Relaxed structures: P4mm PbTiO3(100) on P63/mmc MoSe2(0001)

3 cells of PbTiO3(100) on 5 of MoSe2(0001), with [011] along [1-100]; the film is strained by +2.7% and −4.3% in the plane and +0.6% along its normal. The learned potential PET-MAD placed the film on the substrate, for up to three pairs of terminations. DFT then relaxed up to 6 Å on each side of the interface, with the rest of the substrate held and the rest of the film rigid, and the same atoms of each slab alone.

The strained slab of P4mm PbTiO3(100) alone (45 O, 15 Pb and 15 Ti atoms), relaxed in r2SCAN+rVV10:
75
Lattice="0 5.733 0 -8.2749 -2.8665 0 0 0 30.72" pbc="T T F"
O -7.392 -2.467 6.585
O -7.394 0.4 6.577
O -4.634 0.4 6.585
O -1.878 0.4 6.577
O -4.636 3.266 6.577
O -1.875 3.266 6.585
Ti -6.022 -0.788 6.712
Ti -3.263 2.078 6.712
Ti -0.505 4.945 6.712
Pb -3.278 -0.71 8.387
Pb -6.036 2.156 8.387
Pb -0.519 2.156 8.387
O -6.008 -1.024 8.527
O -3.25 1.842 8.527
O -0.491 4.709 8.527
O -7.362 -2.452 10.513
Ti -6.048 -0.768 10.526
O -7.383 0.428 10.479
O -4.604 0.414 10.513
O -1.867 0.428 10.479
Ti -3.29 2.099 10.526
O -4.625 3.295 10.479
O -1.845 3.281 10.513
Ti -0.532 4.965 10.526
O -5.93 -1.032 12.451
Pb -3.433 -0.681 12.451
O -3.172 1.834 12.451
Pb -6.191 2.186 12.451
Pb -0.674 2.186 12.451
O -0.413 4.7 12.451
O -7.298 -2.462 14.41
Ti -6.109 -0.826 14.406
O -7.338 0.446 14.409
O -4.54 0.405 14.41
O -1.822 0.447 14.409
Ti -3.351 2.04 14.406
O -4.58 3.313 14.409
O -1.782 3.271 14.41
Ti -0.593 4.907 14.406
O -5.93 -1.032 16.369
Pb -3.433 -0.681 16.369
O -3.172 1.834 16.369
Pb -6.191 2.186 16.369
Pb -0.674 2.186 16.369
O -0.413 4.7 16.369
O -7.298 -2.462 18.328
Ti -6.109 -0.826 18.324
O -7.338 0.446 18.327
O -4.54 0.405 18.328
O -1.822 0.447 18.327
Ti -3.351 2.04 18.324
O -4.58 3.313 18.327
O -1.782 3.271 18.328
Ti -0.593 4.907 18.324
Pb -3.361 -0.622 20.244
Pb -6.119 2.245 20.244
Pb -0.602 2.245 20.244
O -5.967 -1.061 20.272
O -3.209 1.805 20.272
O -0.451 4.672 20.272
O -7.331 -2.482 22.261
Ti -6.035 -0.776 22.291
O -7.433 0.396 22.279
O -4.573 0.385 22.261
O -1.916 0.396 22.279
Ti -3.277 2.091 22.291
O -4.675 3.263 22.279
O -1.815 3.251 22.261
Ti -0.518 4.957 22.291
O -6 -1.058 24.144
Pb -3.273 -0.445 24.11
O -3.242 1.808 24.144
Pb -6.032 2.422 24.11
Pb -0.515 2.422 24.11
O -0.483 4.675 24.144

The interface (20 Mo, 45 O, 15 Pb, 40 Se and 15 Ti atoms), relaxed in r2SCAN+rVV10:
135
Lattice="0 5.733 0 -8.2749 -2.8665 0 0 0 57.6" pbc="T T F"
Se -6.615 -1.911 6.906
Se -8.27 0.955 6.906
Se -4.96 0.955 6.906
Se -1.65 0.955 6.906
Se -3.305 3.822 6.906
Mo -8.272 -0.956 8.56
Mo -4.962 -0.956 8.56
Mo -6.617 1.91 8.56
Mo -3.307 1.91 8.56
Mo -1.652 4.777 8.56
Se -6.617 -1.912 10.209
Se -8.273 0.954 10.209
Se -4.963 0.954 10.209
Se -1.653 0.954 10.209
Se -3.308 3.821 10.209
Se -4.965 -0.956 13.494
Se -6.62 1.911 13.494
Se -3.31 1.911 13.494
Se 0 1.911 13.494
Se -1.655 4.777 13.494
Mo -6.62 -1.911 15.153
Mo -4.965 0.956 15.153
Mo -1.655 0.956 15.153
Mo -3.31 3.822 15.153
Mo 0 3.822 15.153
Se -4.965 -0.956 16.813
Se -6.62 1.911 16.813
Se -3.31 1.911 16.813
Se 0 1.911 16.813
Se -1.655 4.777 16.813
Se -6.62 -1.911 20.057
Se -4.965 0.956 20.057
Se -1.655 0.956 20.057
Se -3.31 3.822 20.057
Se 0 3.822 20.057
Mo -4.965 -0.956 21.716
Mo -6.62 1.911 21.716
Mo -3.31 1.911 21.716
Mo 0 1.911 21.716
Mo -1.655 4.777 21.716
Se -6.62 -1.911 23.376
Se -4.965 0.956 23.376
Se -1.655 0.956 23.376
Se -3.31 3.822 23.376
Se 0 3.822 23.376
Se -4.963 -0.928 26.617
Se -6.622 1.94 26.617
Se -3.304 1.94 26.618
Se -0.002 1.94 26.621
Se -1.651 4.806 26.623
Mo -6.622 -1.882 28.274
Mo -8.273 0.983 28.279
Mo -4.963 0.988 28.269
Mo -1.654 0.983 28.28
Mo -3.306 3.85 28.276
Se -8.274 -0.931 29.939
Se -4.966 -0.919 29.916
Se -6.61 1.942 29.928
Se -3.315 1.94 29.933
Se -1.652 4.802 29.939
O -7.573 -2.497 33.114
O -4.813 0.355 33.115
Pb -7.592 0.965 33.145
Pb -2.068 0.972 33.14
O -2.046 3.241 33.113
Pb -4.832 3.811 33.16
Ti -7.593 -2.219 34.97
O -6.135 -1.053 35.01
O -3.47 -1.04 34.989
Ti -4.832 0.643 34.964
O -6.229 1.825 34.979
O -3.376 1.815 34.998
O -0.712 1.831 34.985
Ti -2.072 3.516 34.97
O -0.618 4.687 35.009
O -7.523 -2.496 36.99
O -4.764 0.373 36.99
Pb -7.68 0.793 37.013
Pb -2.168 0.793 37.012
O -2.007 3.237 36.989
Pb -4.924 3.66 37.014
Ti -7.663 -2.267 38.932
O -6.094 -1.036 38.935
O -3.376 -0.995 38.935
Ti -4.905 0.599 38.932
O -3.336 1.83 38.935
O -6.134 1.872 38.935
O -0.617 1.872 38.935
Ti -2.147 3.466 38.932
O -0.577 4.697 38.935
O -7.484 -2.474 40.894
O -4.726 0.393 40.894
Pb -7.745 0.744 40.895
Pb -2.228 0.744 40.895
O -1.967 3.259 40.894
Pb -4.987 3.611 40.895
Ti -7.663 -2.267 42.85
Ti -4.905 0.599 42.85
Ti -2.147 3.466 42.85
O -6.094 -1.036 42.853
O -3.376 -0.995 42.853
O -3.336 1.83 42.853
O -6.134 1.872 42.853
O -0.617 1.872 42.853
O -0.577 4.697 42.853
O -7.484 -2.474 44.812
O -4.726 0.393 44.812
Pb -7.745 0.744 44.813
Pb -2.228 0.744 44.813
O -1.967 3.259 44.812
Pb -4.987 3.611 44.813
Ti -7.604 -2.216 46.735
O -6.151 -1.032 46.743
Ti -4.846 0.651 46.735
O -3.393 1.834 46.743
Ti -2.087 3.517 46.735
O -0.635 4.7 46.743
O -3.42 -1.019 46.775
O -6.178 1.848 46.775
O -0.661 1.848 46.775
O -7.562 -2.469 48.728
O -4.803 0.397 48.728
O -2.045 3.264 48.728
Pb -7.584 0.733 48.864
Pb -2.068 0.733 48.864
Pb -4.826 3.599 48.864
Ti -7.572 -2.223 50.546
Ti -4.814 0.644 50.546
Ti -2.056 3.51 50.546
O -6.186 -1.036 50.683
O -3.43 -1.035 50.687
O -6.188 1.832 50.687
O -3.428 1.831 50.683
O -0.671 1.832 50.687
O -0.67 4.697 50.683

The strained slab of P4mm PbTiO3(100) alone (45 O, 15 Pb and 15 Ti atoms), relaxed in r2SCAN+rVV10:
75
Lattice="0 5.733 0 -8.2749 -2.8665 0 0 0 30.72" pbc="T T F"
O -7.567 -2.495 6.575
O -4.816 0.369 6.574
Pb -7.585 0.979 6.603
Pb -2.062 0.979 6.604
O -2.042 3.236 6.574
Pb -4.832 3.844 6.604
Ti -7.587 -2.222 8.429
O -3.471 -1.045 8.436
Ti -4.829 0.646 8.424
O -6.23 1.821 8.441
O -0.713 1.82 8.441
Ti -2.071 3.513 8.425
O -6.128 -1.058 8.462
O -3.37 1.81 8.457
O -0.612 4.678 8.462
O -7.52 -2.498 10.448
O -4.761 0.369 10.447
O -2.005 3.235 10.447
Pb -7.679 0.792 10.476
Pb -2.164 0.793 10.476
Pb -4.92 3.66 10.476
Ti -7.662 -2.269 12.391
O -6.093 -1.038 12.395
O -3.375 -0.997 12.394
Ti -4.904 0.597 12.391
O -3.334 1.828 12.395
O -6.133 1.87 12.394
O -0.616 1.87 12.394
Ti -2.145 3.463 12.391
O -0.576 4.695 12.395
O -7.483 -2.476 14.354
O -4.724 0.391 14.354
Pb -7.744 0.742 14.354
Pb -2.227 0.742 14.354
O -1.966 3.257 14.354
Pb -4.986 3.609 14.354
Ti -7.662 -2.269 16.309
O -6.093 -1.038 16.313
O -3.375 -0.997 16.312
Ti -4.904 0.597 16.309
O -3.334 1.828 16.313
O -6.133 1.87 16.312
O -0.616 1.87 16.312
Ti -2.145 3.463 16.309
O -0.576 4.695 16.313
O -7.483 -2.476 18.271
O -4.724 0.391 18.271
Pb -7.744 0.742 18.272
Pb -2.227 0.742 18.272
O -1.966 3.257 18.271
Pb -4.986 3.609 18.272
Ti -7.603 -2.218 20.195
O -6.15 -1.035 20.203
O -3.418 -1.021 20.235
Ti -4.845 0.649 20.195
O -6.177 1.846 20.235
O -3.392 1.832 20.203
O -0.66 1.846 20.235
Ti -2.086 3.515 20.195
O -0.634 4.698 20.203
O -7.561 -2.471 22.187
O -4.802 0.395 22.187
O -2.044 3.262 22.187
Pb -7.583 0.731 22.323
Pb -2.067 0.731 22.323
Pb -4.825 3.597 22.323
Ti -7.571 -2.225 24.006
Ti -4.813 0.641 24.006
Ti -2.055 3.508 24.006
O -6.185 -1.038 24.142
O -3.429 -1.037 24.146
O -6.187 1.83 24.146
O -3.427 1.829 24.142
O -0.67 1.83 24.146
O -0.669 4.695 24.142
